Relaxed surfaces of DyKS2 (P63/mmc)

Miller indices refer to the conventional cell with roughly a = 4.0 Å, c = 14.5 Å. A slab's termination, or an adsorbate's site, needn't be the most stable one. Unless it was free, the lattice is the bulk crystal's, which may come from another functional.

A (0001) slab (4 Dy, 4 K and 8 S atoms), relaxed in r2SCAN:
16
Lattice="4.0267 0 0 0 6.9744 0 0 0 30.2696" pbc="T T F"
K 2.013 5.833 8.146
S 2.013 1.155 9.989
S 0 4.654 9.955
Dy 2.013 3.459 11.438
Dy 0 0.02 11.478
S 0 2.339 12.941
S 2.013 5.79 12.946
K 2.013 1.159 15.138
K 0 4.647 15.131
S 0 2.303 17.324
S 2.013 5.827 17.328
Dy 2.013 3.507 18.792
Dy 0 6.947 18.832
S 2.013 1.167 20.315
S 0 4.642 20.28
K 0 2.346 22.124

A (10-12) slab (8 Dy, 8 K and 16 S atoms), relaxed in r2SCAN:
32
Lattice="4.0267 0 0 0 16.2793 0 0 0 28.3867" pbc="T T F"
S 0 4.355 7.856
K 0 1.303 8.608
S 2.013 15.056 9.077
Dy 2.013 4.834 9.424
Dy 0 13.422 9.686
K 0 9.105 9.934
S 2.013 11.484 9.889
S 2.013 2.701 10.964
S 0 6.03 11.08
K 2.013 16.136 12.11
S 0 13.641 12.307
Dy 0 3.67 12.603
Dy 2.013 11.769 12.635
S 0 9.949 13.016
K 2.013 7.417 13.061
S 0 1.333 14.1
S 2.013 4.489 14.286
K 0 14.683 15.325
S 2.013 12.152 15.371
Dy 2.013 2.151 15.784
Dy 0 10.332 15.752
S 2.013 8.46 16.08
K 0 5.965 16.277
S 2.013 16.071 17.307
S 0 3.121 17.423
S 0 10.617 18.498
K 2.013 12.995 18.452
Dy 2.013 8.679 18.701
Dy 0 0.987 18.963
S 0 7.044 19.31
K 2.013 4.518 19.779
S 2.013 1.466 20.531

A (10-10) slab (6 Dy, 6 K and 12 S atoms), relaxed in r2SCAN with the first 8 atoms held:
24
Lattice="4.0267 0 0 0 14.7096 0 0 0 27.184" pbc="T T F"
S 2.013 1.486 12.43
S 2.013 5.869 12.43
K 2.013 11.032 12.43
Dy 0 0 13.592
Dy 0 7.355 13.592
K 2.013 3.677 14.754
S 2.013 8.841 14.754
S 2.013 13.224 14.754
K 2.013 3.677 7.853
S 0 1.435 8.936
S 0 5.92 8.936
Dy 2.013 0.14 10.192
Dy 2.013 7.215 10.192
K 0 3.677 11.231
S 0 8.784 11.249
S 0 13.28 11.249
S 0 1.43 15.935
S 0 5.925 15.935
K 0 11.032 15.953
Dy 2.013 7.495 16.992
Dy 2.013 14.57 16.992
S 0 8.79 18.248
S 0 13.275 18.248
K 2.013 11.032 19.331

A (20-23) slab (14 Dy, 14 K and 28 S atoms), relaxed in r2SCAN with the first 24 atoms held:
56
Lattice="4.0267 0 0 2.0133 31.224 0 0 0 28.7897" pbc="T T F"
S 4.027 10.902 12.435
K 2.013 0.739 12.522
S 2.013 21.8 12.609
Dy 4.027 4.593 12.659
S 4.027 18.61 12.708
K 2.013 8.447 12.796
S 2.013 29.508 12.883
Dy 4.027 27.719 13.48
S 2.013 25.929 14.077
K 4.027 15.766 14.165
S 2.013 5.603 14.252
Dy 2.013 19.621 14.302
S 4.027 2.414 14.351
K 4.027 23.475 14.438
S 2.013 13.312 14.526
Dy 4.027 11.523 15.123
S 2.013 9.733 15.72
K 2.013 30.794 15.807
Dy 2.013 3.425 15.944
S 4.027 20.631 15.895
S 2.013 17.442 15.994
K 4.027 7.279 16.081
S 4.027 28.34 16.168
Dy 2.013 26.55 16.766
S 4.027 4.843 7.959
K 4.027 1.961 8.949
Dy 2.013 5.543 9.455
S 2.013 19.919 9.489
S 4.027 30.538 9.571
Dy 2.013 29.005 10.305
K 2.013 16.829 10.461
S 4.027 27.073 10.807
Dy 4.027 20.555 10.986
S 2.013 3.451 11.138
S 4.027 6.73 11.073
K 2.013 24.78 11.083
S 4.027 14.408 11.249
Dy 2.013 12.748 11.946
S 4.027 24.704 17.312
S 4.027 4.518 17.531
K 2.013 14.364 17.463
Dy 4.027 18.641 17.525
S 2.013 1.143 17.704
K 2.013 22.278 17.734
S 4.027 12.134 17.863
Dy 2.013 10.201 18.288
S 4.027 8.651 19.06
K 4.027 29.541 19.146
Dy 4.027 2.507 19.217
S 2.013 19.333 19.169
S 2.013 27.069 19.496
K 2.013 6.082 19.672
Dy 4.027 25.201 19.882
S 2.013 23.565 20.636
S 2.013 3.105 20.758
K 4.027 21.116 20.959

A (20-21) slab (12 Dy, 12 K and 24 S atoms), relaxed in r2SCAN with the first 22 atoms held:
48
Lattice="4.0267 0 0 2.0133 29.6252 0 0 0 28.2881" pbc="T T F"
S 4.027 8.232 11.851
S 2.013 0.791 12.139
Dy 2.013 21.501 12.253
S 4.027 12.585 12.367
S 2.013 5.144 12.655
K 4.027 17.712 12.974
Dy 2.013 28.804 13.119
K 2.013 10.271 13.263
S 4.027 22.839 13.582
S 2.013 15.399 13.871
Dy 4.027 6.483 13.984
S 4.027 27.192 14.098
S 2.013 19.751 14.387
K 2.013 2.694 14.706
Dy 4.027 13.786 14.85
K 2.013 24.879 14.994
S 2.013 7.821 15.314
S 4.027 0.381 15.602
Dy 4.027 21.09 15.716
S 2.013 12.174 15.83
S 4.027 4.734 16.118
K 2.013 17.301 16.437
K 2.013 3.601 7.877
S 4.027 1.184 8.662
S 4.027 5.649 9.209
K 2.013 18.14 9.652
Dy 4.027 29.402 9.746
S 4.027 15.765 10.424
Dy 2.013 6.791 10.625
S 2.013 27.637 10.552
S 4.027 20.452 10.796
K 4.027 3.149 11.232
Dy 2.013 14.299 11.513
K 4.027 25.479 11.489
Dy 4.027 28.292 16.503
K 4.027 9.859 16.769
S 2.013 22.536 16.913
S 4.027 14.902 17.336
Dy 2.013 6.192 17.366
S 2.013 26.898 17.546
S 4.027 19.374 17.716
Dy 2.013 13.235 18.217
K 4.027 24.551 18.738
S 4.027 7.325 18.751
Dy 2.013 20.899 19.04
S 4.027 11.783 19.296
K 2.013 9.443 20.136
S 4.027 21.921 20.325

A (11-25) slab (28 Dy, 28 K and 56 S atoms), relaxed in r2SCAN:
112
Lattice="13.9488 0 0 3.4872 17.8244 0 0 0 27.2074" pbc="T T F"
S 16.519 14.884 7.625
S 1.324 3.945 7.778
S 8.277 3.898 7.794
K 2.156 1.078 7.941
K 9.11 0.965 8.023
Dy 14.049 14.39 8.307
S 11.829 15.72 8.627
S 12.856 12.125 8.701
S 5.678 12.165 8.653
Dy 3.513 4.704 8.893
Dy 10.482 4.666 8.865
K 4.75 9.319 8.884
K 11.762 9.292 8.927
S 11.636 2.427 9.438
S 4.658 2.451 9.429
S 5.601 6.216 9.402
S 12.574 6.184 9.381
Dy 3.471 13.17 9.519
Dy 10.58 13.424 9.684
K 16.25 17.338 9.847
K 9.414 17.431 9.831
Dy 6.973 3.889 10.116
Dy 13.946 3.86 10.098
S 9.39 11.014 10.181
S 2.305 10.877 10.284
S 8.306 14.593 10.337
K 8.042 8.09 10.56
K 15.018 7.983 10.689
S 15.045 14.462 10.698
Dy 6.989 12.269 10.918
S 1.161 1.375 11.003
S 8.113 1.49 11.101
S 9.275 5.028 11.141
S 2.29 4.997 11.169
Dy 13.979 12.057 11.246
K 5.936 16.297 11.597
K 12.726 16.371 11.632
S 5.828 9.828 11.9
S 4.649 13.437 11.931
Dy 3.487 2.589 11.963
Dy 10.465 2.605 11.974
S 12.763 9.743 11.964
S 11.656 13.376 12.062
K 11.582 6.814 12.317
K 4.639 6.874 12.347
S 12.808 3.839 12.698
S 5.775 3.875 12.732
Dy 10.413 11.012 12.744
S 4.681 0.296 12.796
S 11.619 0.266 12.766
Dy 3.52 10.962 12.815
K 9.333 15.164 13.231
K 16.362 15.141 13.324
S 9.249 8.668 13.49
Dy 13.951 1.48 13.577
Dy 6.972 1.563 13.631
S 2.332 8.633 13.599
S 8.129 12.234 13.608
S 15.161 12.199 13.718
K 8.048 5.726 13.883
K 1.129 5.704 13.976
S 2.294 2.747 14.412
S 9.304 2.777 14.441
Dy 6.942 9.905 14.392
Dy 13.997 9.855 14.463
S 4.686 16.992 14.475
S 11.602 17.028 14.509
K 5.822 13.993 14.86
K 12.828 14.053 14.89
S 12.754 7.491 15.145
Dy 10.458 0.437 15.233
Dy 3.488 0.454 15.244
S 11.648 11.124 15.243
S 5.812 7.43 15.276
S 4.633 11.039 15.308
K 11.685 4.496 15.575
K 4.526 4.57 15.61
Dy 10.432 8.81 15.962
S 8.172 15.87 16.039
S 12.81 1.553 16.106
S 15.135 15.84 16.067
S 5.813 1.667 16.204
Dy 3.472 8.598 16.29
S 9.365 6.405 16.509
K 9.392 12.884 16.518
K 16.369 12.777 16.648
S 2.156 6.274 16.87
S 8.156 9.99 16.924
S 15.02 9.853 17.026
Dy 3.488 16.978 17.092
Dy 10.464 17.007 17.109
K 1.048 3.436 17.376
K 8.16 3.529 17.361
Dy 13.83 7.443 17.523
Dy 6.99 7.697 17.689
S 2.316 0.591 17.779
S 9.287 0.616 17.769
S 4.861 14.651 17.805
S 11.836 14.684 17.826
K 5.712 11.548 18.324
K 12.648 11.575 18.28
Dy 6.948 16.163 18.314
Dy 13.929 16.201 18.342
S 11.555 8.742 18.507
S 12.581 5.147 18.581
S 4.783 8.703 18.554
Dy 10.361 6.477 18.9
K 11.813 2.078 19.184
K 4.819 1.965 19.267
S 9.137 16.922 19.429
S 16.133 16.969 19.413
S 7.892 5.983 19.582

A (11-24) slab (12 Dy, 12 K and 24 S atoms), relaxed in r2SCAN:
48
Lattice="6.9744 0 0 0 16.7699 0 0 0 25.817" pbc="T T F"
S 1.317 4.402 7.789
S 5.657 12.787 7.789
K 2.136 1.482 8.269
K 4.838 9.867 8.269
Dy 3.5 5.256 8.834
Dy 3.475 13.64 8.834
S 5.586 6.835 9.132
S 1.388 15.22 9.132
S 4.667 3.089 9.599
S 2.308 11.474 9.599
Dy 6.971 4.604 10.081
Dy 0.004 12.989 10.081
K 5.93 0.299 10.267
K 1.044 8.684 10.267
S 2.286 5.819 11.066
S 4.689 14.204 11.066
S 1.159 2.296 11.257
S 5.815 10.681 11.257
K 4.61 7.777 11.969
K 2.364 16.162 11.969
Dy 3.493 3.473 12.137
Dy 3.481 11.857 12.137
S 5.786 4.88 12.7
S 1.188 13.265 12.7
S 4.675 1.254 13.117
S 2.299 9.639 13.117
Dy 6.968 2.662 13.68
Dy 0.006 11.047 13.68
K 1.123 6.743 13.848
K 5.851 15.128 13.848
S 2.328 3.838 14.56
S 4.647 12.223 14.56
S 1.202 0.315 14.751
S 5.773 8.7 14.751
K 4.532 5.836 15.55
K 2.443 14.221 15.55
Dy 3.491 1.53 15.736
Dy 3.483 9.915 15.736
S 5.795 3.045 16.218
S 1.179 11.43 16.218
S 2.099 7.685 16.685
S 4.875 16.07 16.685
Dy 6.962 0.879 16.983
Dy 0.013 9.264 16.983
K 1.351 4.652 17.548
K 5.623 13.037 17.548
S 2.17 1.732 18.028
S 4.804 10.117 18.028

A (11-28) slab (16 Dy, 16 K and 32 S atoms), relaxed in r2SCAN:
64
Lattice="6.9744 0 0 0 21.8128 0 0 0 25.585" pbc="T T F"
S 6.076 10.423 7.781
S 0.898 21.33 7.781
K 2.003 2.554 7.855
K 4.971 13.461 7.855
S 1.095 5.591 8.265
S 5.88 16.497 8.265
Dy 0.135 8.189 8.362
Dy 6.839 19.096 8.362
K 5.677 0.998 9.331
K 1.297 11.904 9.331
S 2.364 8.895 9.369
S 4.611 19.801 9.369
S 4.512 3.958 9.619
Dy 3.259 6.401 9.635
S 2.462 14.865 9.619
Dy 3.715 17.307 9.635
S 5.695 7.42 10.46
S 1.28 18.326 10.46
K 4.673 10.476 10.6
K 2.302 21.382 10.6
Dy 6.851 4.911 10.668
Dy 0.124 15.818 10.668
S 1.122 2.484 10.978
S 5.852 13.391 10.978
S 2.192 5.896 11.942
S 4.782 16.803 11.942
Dy 3.463 3.414 12.126
Dy 3.511 14.32 12.126
K 1.07 8.923 12.192
K 5.904 19.829 12.192
S 4.681 0.978 12.417
S 2.294 11.885 12.417
S 5.781 4.481 13.168
S 1.194 15.388 13.168
K 4.557 7.443 13.393
K 2.417 18.35 13.393
Dy 0.024 2.046 13.459
Dy 6.95 12.952 13.459
S 5.679 10.47 13.643
S 1.295 21.376 13.643
S 2.365 2.975 14.607
S 4.609 13.882 14.607
Dy 3.611 0.548 14.917
Dy 3.364 11.455 14.917
K 1.186 5.89 14.985
K 5.789 16.797 14.985
S 2.208 8.946 15.125
S 4.767 19.853 15.125
S 5.949 1.501 15.966
Dy 6.746 9.965 15.95
S 1.025 12.408 15.966
Dy 0.228 20.872 15.95
S 5.851 7.471 16.216
S 1.124 18.377 16.216
K 4.784 4.462 16.254
K 2.19 15.368 16.254
Dy 3.622 8.177 17.223
Dy 3.352 19.083 17.223
S 4.582 10.775 17.32
S 2.392 21.682 17.32
K 1.484 2.905 17.73
K 5.49 13.812 17.73
S 2.589 5.943 17.804
S 4.385 16.849 17.804

A (10-17) slab (24 Dy, 24 K and 48 S atoms), relaxed in r2SCAN:
96
Lattice="8.0533 0 0 2.0133 28.4998 0 0 0 26.5046" pbc="T T F"
S 8.055 1.233 7.896
S 8.056 6.489 8.089
S 4.026 14.941 8.125
S 8.053 14.951 8.117
Dy 8.055 3.933 8.375
K 8.05 9.614 8.616
K 4.03 9.909 8.563
Dy 2.013 16.539 8.934
Dy 6.039 16.534 8.937
K 4.028 23.763 9.005
K 8.052 23.762 9.005
S 4.029 18.369 9.396
S 8.05 18.368 9.402
S 4.016 26.645 9.61
S 8.065 26.645 9.61
Dy 1.837 0.892 9.804
Dy 6.219 0.891 9.803
S 2.005 11.73 9.803
S 6.047 11.727 9.822
S 2.028 3.524 9.92
S 6.027 3.523 9.918
Dy 4.025 13.524 10.388
Dy 8.053 13.516 10.368
K 1.976 6.639 10.499
K 6.075 6.637 10.493
K 2.013 20.272 10.75
K 6.039 20.297 10.73
S 2.012 15.265 11.242
S 6.04 15.253 11.25
S 2.013 23.517 11.328
S 6.04 23.535 11.32
Dy 2.014 26.319 11.448
Dy 6.041 26.419 11.411
S 4.028 0.623 11.451
S 4.035 8.771 11.608
S 8.054 0.567 11.671
S 8.041 8.786 11.703
K 4.028 3.773 12.267
K 8.054 3.793 12.35
Dy 2.009 10.564 12.3
Dy 6.043 10.573 12.321
K 4.061 17.389 12.428
K 8.018 17.386 12.43
S 4.025 12.312 12.935
S 8.053 12.32 12.927
S 4.034 20.606 13.196
S 8.045 20.606 13.196
Dy 4.046 23.336 13.252
Dy 8.034 23.335 13.252
S 4.035 26.065 13.308
S 8.046 26.065 13.309
S 2.013 5.851 13.577
S 6.042 5.859 13.569
K 2.049 0.785 14.075
K 6.006 0.782 14.077
Dy 4.024 7.598 14.184
Dy 8.058 7.607 14.205
K 2.012 14.378 14.155
K 6.039 14.398 14.237
S 2.025 9.385 14.802
S 2.013 17.604 14.834
S 6.031 9.4 14.896
S 6.039 17.548 15.054
Dy 6.039 20.252 15.094
Dy 2.013 20.352 15.057
S 6.04 23.136 15.185
S 2.013 23.154 15.177
S 4.027 2.918 15.254
S 8.055 2.906 15.263
K 2.014 26.399 15.755
K 6.041 26.374 15.775
K 3.992 11.534 16.012
K 8.09 11.532 16.006
Dy 6.041 4.647 16.117
Dy 2.013 4.655 16.136
S 4.039 14.648 16.586
S 8.038 14.647 16.585
S 4.019 6.444 16.683
S 8.062 6.441 16.702
Dy 3.848 17.28 16.702
Dy 8.23 17.279 16.701
S 4.015 20.026 16.895
S 8.064 20.025 16.895
S 4.03 28.303 17.102
S 8.051 28.302 17.109
K 4.028 22.909 17.5
K 8.052 22.908 17.5
Dy 4.027 1.637 17.567
Dy 8.054 1.632 17.571
K 6.037 8.262 17.942
K 2.017 8.557 17.889
Dy 2.012 14.238 18.129
S 2.014 3.22 18.388
S 6.041 3.23 18.38
S 2.01 11.682 18.415
S 2.012 16.938 18.608

A (21-34) slab (18 Dy, 18 K and 36 S atoms), relaxed in r2SCAN:
72
Lattice="10.6535 0 0 4.5658 15.6259 0 0 0 27.3158" pbc="T T F"
K 5.339 2.525 7.801
S 11.52 4.939 7.793
S 12.77 12.586 8.551
S 8.505 15.365 8.715
K 1.463 1.919 8.802
S 7.676 4.059 9.062
Dy 2.914 5.885 9.067
Dy 10.533 13.702 9.098
K 11.62 9.87 9.335
S 5.161 7.148 9.459
Dy 9.914 5.178 9.898
S 9.045 11.791 9.952
S 4.72 15.05 10.147
Dy 6.9 13.612 10.173
S 3.761 3.77 10.284
K 8.458 1.436 10.439
K 7.357 9.198 10.443
S 12.034 6.823 10.903
Dy 6.147 5.134 10.974
S 5.389 11.524 11.041
Dy 13.782 13.044 10.992
S 11.395 14.522 11.396
K 4.558 1.098 11.649
S 10.704 3.322 11.577
K 3.814 8.789 11.817
S 8.412 6.361 11.913
S 12.195 10.996 12.252
Dy 2.271 4.652 12.55
Dy 9.886 12.433 12.567
S 7.667 14.097 12.641
S 6.875 2.999 12.742
K 0.787 0.637 12.991
S 4.567 5.937 13.241
K 10.588 8.331 13.169
S 8.345 10.5 13.583
Dy 9.132 4.255 13.658
Dy 6.088 12.068 13.658
S 14.484 13.637 13.733
K 7.675 0.18 14.147
S 3.043 2.573 14.075
K 6.823 7.874 14.325
S 11.388 5.512 14.574
S 4.508 10.04 14.675
Dy 12.943 11.704 14.749
Dy 5.339 3.858 14.766
S 10.634 13.14 15.064
S 9.851 2.149 15.403
K 8.362 15.348 15.499
S 7.559 5.189 15.739
K 3.051 7.413 15.667
S 11.434 9.615 15.92
Dy 1.463 3.376 16.342
Dy 9.047 11.092 16.324
S 6.786 12.613 16.275
S 6.229 1.687 16.413
K 9.806 7.075 16.877
K 4.818 14.938 16.872
S 3.848 4.74 17.032
Dy 5.275 10.524 17.143
S 7.455 9.087 17.169
Dy 8.349 3.333 17.418
S 13.784 12.346 17.363
S 2.448 1.362 17.857
K 11.209 14.266 17.981
Dy 4.696 2.626 18.249
Dy 12.296 10.435 18.217
S 10.587 4.452 18.254
K 6.147 6.592 18.513
S 3.67 8.772 18.601
S 10.059 11.551 18.765
S 6.743 3.572 19.523
K 2.27 5.986 19.514

A (11-27) slab (28 Dy, 28 K and 56 S atoms), relaxed in r2SCAN:
112
Lattice="13.9488 0 0 3.4872 20.3714 0 0 0 25.7364" pbc="T T F"
S 11.366 5.81 7.628
K 5.587 20.274 8.046
K 12.492 20.333 7.956
S 11.334 17.273 8.094
S 8.23 2.904 8.213
Dy 13.831 5.163 8.224
S 4.441 17.229 8.154
S 1.085 2.862 8.271
K 15.25 9.581 8.742
K 8.195 9.723 8.685
S 2.068 6.467 8.793
Dy 10.285 15.115 8.813
S 9.301 12.505 8.903
Dy 3.354 15.08 8.854
S 2.387 12.475 8.967
Dy 10.43 3.796 9.2
Dy 3.329 3.962 9.483
K 16.177 18.884 9.49
S 11.606 1.438 9.613
S 4.505 1.536 9.612
K 9.186 18.95 9.553
S 15.024 15.855 9.688
S 8.048 15.877 9.754
S 5.606 5.075 10.243
K 11.673 7.885 10.172
K 4.512 7.971 10.181
Dy 14.14 13.425 10.209
Dy 7.156 13.451 10.237
S 12.878 10.951 10.343
S 5.875 10.981 10.374
Dy 6.916 2.651 10.47
S 12.826 4.871 10.584
Dy 13.905 2.396 10.779
K 12.745 17.568 10.898
S 11.696 14.435 10.953
S 4.735 14.459 11.048
K 5.788 17.503 11.032
S 1.164 0.001 11.147
S 8.09 0.141 11.07
Dy 10.547 11.963 11.322
Dy 3.563 12.005 11.415
S 9.267 3.704 11.638
K 7.963 6.517 11.727
S 9.276 9.5 11.739
S 2.259 3.554 11.831
K 1.18 6.545 11.835
S 2.343 9.576 11.874
Dy 10.409 1.153 12.096
Dy 3.516 1.07 12.19
K 16.347 16.194 12.476
S 15.13 19.108 12.503
S 8.258 13.033 12.554
S 15.193 13.07 12.562
K 9.352 16.145 12.565
S 8.143 19.025 12.603
Dy 6.974 10.621 12.868
Dy 13.949 10.621 12.868
S 5.805 2.218 13.134
S 12.767 2.135 13.233
K 4.597 5.098 13.172
S 5.69 8.21 13.182
S 12.704 8.172 13.174
K 11.551 5.049 13.261
Dy 10.433 20.172 13.547
Dy 3.54 20.089 13.64
S 11.606 11.667 13.862
K 12.769 14.697 13.902
S 11.689 17.689 13.905
S 4.672 11.743 13.998
K 5.986 14.725 14.01
S 4.682 17.539 14.099
Dy 10.386 9.238 14.321
Dy 3.402 9.28 14.415
S 9.297 0.871 14.59
S 2.372 0.731 14.667
K 8.161 3.74 14.704
S 9.214 6.784 14.689
K 1.204 3.675 14.838
S 2.252 6.808 14.783
Dy 13.993 18.847 14.958
S 15.071 16.372 15.152
Dy 7.033 18.592 15.267
S 8.074 10.262 15.363
S 15.019 10.292 15.393
Dy 6.793 7.792 15.499
Dy 13.757 7.817 15.527
S 8.342 16.167 15.493
K 9.437 13.272 15.555
K 16.224 13.357 15.564
S 5.901 5.366 15.982
S 12.873 5.387 16.048
S 9.443 19.707 16.125
S 16.291 19.805 16.124
K 4.763 2.293 16.183
K 11.72 2.359 16.246
Dy 10.62 17.281 16.253
Dy 3.519 17.447 16.536
S 4.648 8.737 16.833
S 11.562 8.768 16.769
Dy 3.664 6.128 16.923
Dy 10.594 6.163 16.882
S 11.881 14.776 16.943
K 12.648 11.662 16.995
K 5.754 11.52 17.052
Dy 14.066 16.08 17.512
S 5.719 18.339 17.524
S 12.864 18.381 17.465
S 2.615 3.97 17.643
S 9.508 4.014 17.582
K 8.362 0.969 17.691
K 1.456 0.909 17.781
S 16.532 15.433 18.108
